Relaxed structures from a DFT study of CH2CCHCC adsorbed on Al/Rh-terminated RhAl(110)

They can include metastable forms and reference structures, such as a clean host or a free molecule. Learned potentials proposed many of the starting structures, and made any amorphous part.

A slab (Al32C5H3Rh32), relaxed in rev-vdW-DF2 with the first 32 atoms held:
72
Lattice="10.3569 0 0 -3.4523 9.7646 0 0 0 22.5" pbc="T T F"
Rh 0.863 1.221 6
Al 3.452 1.221 6
Rh 6.042 1.221 6
Al 8.631 1.221 6
Al 0 3.662 6
Rh 2.589 3.662 6
Al 5.178 3.662 6
Rh 7.768 3.662 6
Rh -0.863 6.103 6
Al 1.726 6.103 6
Rh 4.315 6.103 6
Al 6.905 6.103 6
Al -1.726 8.544 6
Rh 0.863 8.544 6
Al 3.452 8.544 6
Rh 6.042 8.544 6
Al 0 0 8.114
Rh 2.589 0 8.114
Al 5.178 0 8.114
Rh 7.768 0 8.114
Rh -0.863 2.441 8.114
Al 1.726 2.441 8.114
Rh 4.315 2.441 8.114
Al 6.905 2.441 8.114
Al -1.726 4.882 8.114
Rh 0.863 4.882 8.114
Al 3.452 4.882 8.114
Rh 6.042 4.882 8.114
Rh -2.589 7.324 8.114
Al 0 7.324 8.114
Rh 2.589 7.324 8.114
Al 5.179 7.324 8.114
Rh 0.865 1.214 10.192
Rh 6.028 1.234 10.193
Al 8.641 1.206 10.242
Al 0.005 3.653 10.243
Rh 2.594 3.667 10.21
Rh 7.773 3.662 10.225
Rh -0.852 6.095 10.197
Rh 4.336 6.098 10.199
Al 6.895 6.118 10.242
Al -1.721 8.549 10.231
Rh 0.866 8.542 10.187
Al 3.448 8.535 10.238
Rh 6.037 8.541 10.176
Al 3.453 1.214 10.261
Al 5.181 3.668 10.259
Al 1.724 6.098 10.259
Rh -2.591 7.378 12.231
Rh 4.312 9.72 12.234
Rh -0.737 2.371 12.287
Rh 5.971 4.853 12.344
Al 8.518 5.028 12.329
Rh 2.57 7.317 12.255
Rh -0.837 9.747 12.263
Al 5.185 0.009 12.441
Al 1.844 2.388 12.444
Al 6.993 2.35 12.366
Rh 4.371 2.499 12.369
Rh 0.834 4.749 12.362
Al 3.395 4.916 12.407
Al 0.002 7.302 12.427
Al -3.448 9.751 12.437
Al 5.182 7.295 12.471
C -0.507 4.142 13.763
C 8.719 3.606 14.078
C 6.228 3.665 14.057
C 4.97 3.012 14.44
C 7.442 3.207 14.591
H 4.206 3.684 14.846
H 5.067 2.106 15.057
H 7.443 2.504 15.436

A slab (Al32C5H3Rh32), relaxed in rev-vdW-DF2 with the first 32 atoms held:
72
Lattice="10.3569 0 0 -3.4523 9.7646 0 0 0 22.5" pbc="T T F"
Rh 0.863 1.221 6
Al 3.452 1.221 6
Rh 6.042 1.221 6
Al 8.631 1.221 6
Al 0 3.662 6
Rh 2.589 3.662 6
Al 5.178 3.662 6
Rh 7.768 3.662 6
Rh -0.863 6.103 6
Al 1.726 6.103 6
Rh 4.315 6.103 6
Al 6.905 6.103 6
Al -1.726 8.544 6
Rh 0.863 8.544 6
Al 3.452 8.544 6
Rh 6.042 8.544 6
Al 0 0 8.114
Rh 2.589 0 8.114
Al 5.178 0 8.114
Rh 7.768 0 8.114
Rh -0.863 2.441 8.114
Al 1.726 2.441 8.114
Rh 4.315 2.441 8.114
Al 6.905 2.441 8.114
Al -1.726 4.882 8.114
Rh 0.863 4.882 8.114
Al 3.452 4.882 8.114
Rh 6.042 4.882 8.114
Rh -2.589 7.324 8.114
Al 0 7.324 8.114
Rh 2.589 7.324 8.114
Al 5.179 7.324 8.114
Rh 0.848 1.234 10.199
Al 3.454 1.223 10.231
Rh 6.048 1.208 10.198
Al 8.619 1.218 10.249
Al 0.001 3.671 10.24
Rh 2.58 3.663 10.178
Al 5.163 3.654 10.233
Rh 7.781 3.668 10.193
Rh -0.904 6.131 10.221
Al 1.719 6.1 10.242
Rh 4.303 6.112 10.174
Al 6.891 6.099 10.243
Rh 0.869 8.538 10.181
Rh 6.078 8.535 10.24
Al -1.709 8.542 10.261
Al 3.451 8.55 10.257
Rh 2.628 0.023 12.239
Rh 0.846 4.879 12.239
Rh 5.983 4.878 12.222
Al 0.129 0 12.336
Rh 7.714 0.065 12.329
Rh 4.28 2.442 12.251
Rh 9.358 2.454 12.336
Rh 2.578 7.32 12.256
Al 1.709 2.454 12.437
Al 6.797 2.49 12.434
Al -1.724 4.877 12.403
Al 0.015 7.338 12.398
Al 5.108 7.325 12.365
Rh 7.714 7.269 12.45
Al 5.181 0.014 12.473
Al 3.419 4.866 12.456
C 9.227 1.084 13.765
C 5.743 9.647 14.223
C 6.988 7.607 14.333
C 7.866 6.529 14.553
H 7.448 5.53 14.729
C 6.236 8.533 14.97
H -1.541 6.717 15.066
H 6.042 8.469 16.046

A slab (Al32C5H3Rh32), relaxed in rev-vdW-DF2 with the first 32 atoms held:
72
Lattice="10.3569 0 0 -3.4523 9.7646 0 0 0 22.5" pbc="T T F"
Rh 0.863 1.221 6
Al 3.452 1.221 6
Rh 6.042 1.221 6
Al 8.631 1.221 6
Al 0 3.662 6
Rh 2.589 3.662 6
Al 5.178 3.662 6
Rh 7.768 3.662 6
Rh -0.863 6.103 6
Al 1.726 6.103 6
Rh 4.315 6.103 6
Al 6.905 6.103 6
Al -1.726 8.544 6
Rh 0.863 8.544 6
Al 3.452 8.544 6
Rh 6.042 8.544 6
Al 0 0 8.114
Rh 2.589 0 8.114
Al 5.178 0 8.114
Rh 7.768 0 8.114
Rh -0.863 2.441 8.114
Al 1.726 2.441 8.114
Rh 4.315 2.441 8.114
Al 6.905 2.441 8.114
Al -1.726 4.882 8.114
Rh 0.863 4.882 8.114
Al 3.452 4.882 8.114
Rh 6.042 4.882 8.114
Rh -2.589 7.324 8.114
Al 0 7.324 8.114
Rh 2.589 7.324 8.114
Al 5.179 7.324 8.114
Rh 0.866 1.222 10.18
Al 3.453 1.205 10.245
Rh 6.048 1.212 10.197
Al 8.636 1.232 10.218
Al -0.001 3.652 10.242
Rh 2.595 3.672 10.211
Rh 7.749 3.677 10.198
Rh -0.865 6.091 10.183
Al 1.72 6.088 10.222
Rh 4.338 6.081 10.235
Rh 0.864 8.539 10.178
Al 3.454 8.549 10.211
Rh 6.046 8.548 10.192
Al -1.715 8.551 10.231
Al 5.173 3.659 10.268
Al 6.912 6.1 10.253
Rh 4.313 2.39 12.229
Rh 9.486 2.404 12.236
Rh 0.85 4.882 12.241
Rh -2.545 7.334 12.233
Rh 2.561 7.394 12.219
Rh 4.336 9.707 12.273
Rh -0.868 9.761 12.259
Al 1.721 2.424 12.417
Al 6.923 2.379 12.4
Rh 6.105 4.793 12.368
Al -1.714 4.857 12.426
Al 5.286 7.275 12.39
Al 0.009 7.352 12.416
Al -3.435 9.759 12.459
Al 3.385 4.898 12.578
Al 5.067 0.064 12.81
C 3.053 8.867 13.798
C 3.644 7.673 14.007
C 4.659 5.409 14.086
C 4.592 6.802 14.534
C 5.673 4.548 14.572
H 5.444 3.488 14.703
H 6.447 4.936 15.245
H 5.206 7.123 15.387

A slab (Al32C5H3Rh32), relaxed in rev-vdW-DF2 with the first 32 atoms held:
72
Lattice="10.3569 0 0 -3.4523 9.7646 0 0 0 22.5" pbc="T T F"
Rh 0.863 1.221 6
Al 3.452 1.221 6
Rh 6.042 1.221 6
Al 8.631 1.221 6
Al 0 3.662 6
Rh 2.589 3.662 6
Al 5.178 3.662 6
Rh 7.768 3.662 6
Rh -0.863 6.103 6
Al 1.726 6.103 6
Rh 4.315 6.103 6
Al 6.905 6.103 6
Al -1.726 8.544 6
Rh 0.863 8.544 6
Al 3.452 8.544 6
Rh 6.042 8.544 6
Al 0 0 8.114
Rh 2.589 0 8.114
Al 5.178 0 8.114
Rh 7.768 0 8.114
Rh -0.863 2.441 8.114
Al 1.726 2.441 8.114
Rh 4.315 2.441 8.114
Al 6.905 2.441 8.114
Al -1.726 4.882 8.114
Rh 0.863 4.882 8.114
Al 3.452 4.882 8.114
Rh 6.042 4.882 8.114
Rh -2.589 7.324 8.114
Al 0 7.324 8.114
Rh 2.589 7.324 8.114
Al 5.179 7.324 8.114
Rh 0.893 1.192 10.2
Al 3.467 1.222 10.248
Rh 6.043 1.206 10.179
Al 8.615 1.207 10.223
Al -0.002 3.678 10.209
Rh 2.596 3.677 10.181
Al 5.202 3.675 10.228
Rh 7.783 3.653 10.193
Rh -0.86 6.096 10.219
Rh 4.311 6.106 10.182
Al 3.443 8.531 10.246
Rh 6.035 8.539 10.182
Rh 0.813 8.568 10.243
Al 1.719 6.11 10.258
Al 6.908 6.094 10.255
Al -1.735 8.534 10.271
Rh -0.807 2.468 12.223
Rh 4.383 2.459 12.223
Rh 4.31 9.756 12.249
Al 1.844 2.461 12.285
Rh 0.851 4.785 12.303
Rh 6.045 4.888 12.257
Rh 2.572 7.31 12.258
Rh 7.755 7.32 12.266
Al 6.948 2.474 12.417
Al -0.012 7.286 12.424
Al 5.165 7.301 12.443
Al 1.753 9.753 12.394
Al 6.862 9.754 12.366
Rh 2.553 0.075 12.476
Al 3.471 4.892 12.452
Al 8.512 4.957 12.808
C -0.505 3.947 13.882
C 0.309 2.896 13.987
C 1.927 1.03 14.225
C 2.893 0.082 14.638
C 1.181 2.05 14.761
H 3.882 0.428 14.955
H -0.901 8.934 15.136
H 1.317 2.29 15.823

A slab (Al32C5H3Rh32), relaxed in rev-vdW-DF2 with the first 32 atoms held:
72
Lattice="10.3569 0 0 -3.4523 9.7646 0 0 0 22.5" pbc="T T F"
Rh 0.863 1.221 6
Al 3.452 1.221 6
Rh 6.042 1.221 6
Al 8.631 1.221 6
Al 0 3.662 6
Rh 2.589 3.662 6
Al 5.178 3.662 6
Rh 7.768 3.662 6
Rh -0.863 6.103 6
Al 1.726 6.103 6
Rh 4.315 6.103 6
Al 6.905 6.103 6
Al -1.726 8.544 6
Rh 0.863 8.544 6
Al 3.452 8.544 6
Rh 6.042 8.544 6
Al 0 0 8.114
Rh 2.589 0 8.114
Al 5.178 0 8.114
Rh 7.768 0 8.114
Rh -0.863 2.441 8.114
Al 1.726 2.441 8.114
Rh 4.315 2.441 8.114
Al 6.905 2.441 8.114
Al -1.726 4.882 8.114
Rh 0.863 4.882 8.114
Al 3.452 4.882 8.114
Rh 6.042 4.882 8.114
Rh -2.589 7.324 8.114
Al 0 7.324 8.114
Rh 2.589 7.324 8.114
Al 5.179 7.324 8.114
Rh 0.848 1.234 10.199
Al 3.454 1.223 10.231
Rh 6.048 1.208 10.198
Al 8.619 1.217 10.249
Al 0 3.671 10.241
Rh 2.58 3.663 10.178
Al 5.162 3.654 10.233
Rh 7.781 3.668 10.193
Rh -0.904 6.131 10.221
Al 1.719 6.099 10.242
Rh 4.303 6.112 10.174
Al 6.891 6.099 10.243
Rh 0.869 8.537 10.181
Rh 6.078 8.535 10.24
Al -1.709 8.542 10.261
Al 3.451 8.55 10.257
Rh 2.628 0.023 12.239
Rh 0.846 4.879 12.239
Rh 5.982 4.878 12.221
Rh 7.714 0.065 12.328
Rh 4.279 2.442 12.251
Rh 9.358 2.453 12.336
Rh 2.577 7.32 12.256
Al -3.324 9.763 12.336
Al 1.708 2.453 12.437
Al 6.796 2.489 12.434
Al -1.724 4.876 12.404
Al 0.014 7.338 12.398
Al 5.107 7.325 12.364
Rh 7.713 7.268 12.45
Al 5.181 0.014 12.472
Al 3.419 4.865 12.456
C 9.228 1.08 13.765
C 5.747 9.646 14.228
C 6.984 7.601 14.332
C 7.858 6.518 14.552
H 7.436 5.52 14.724
C 6.234 8.527 14.971
H -1.551 6.701 15.069
H 6.038 8.46 16.047
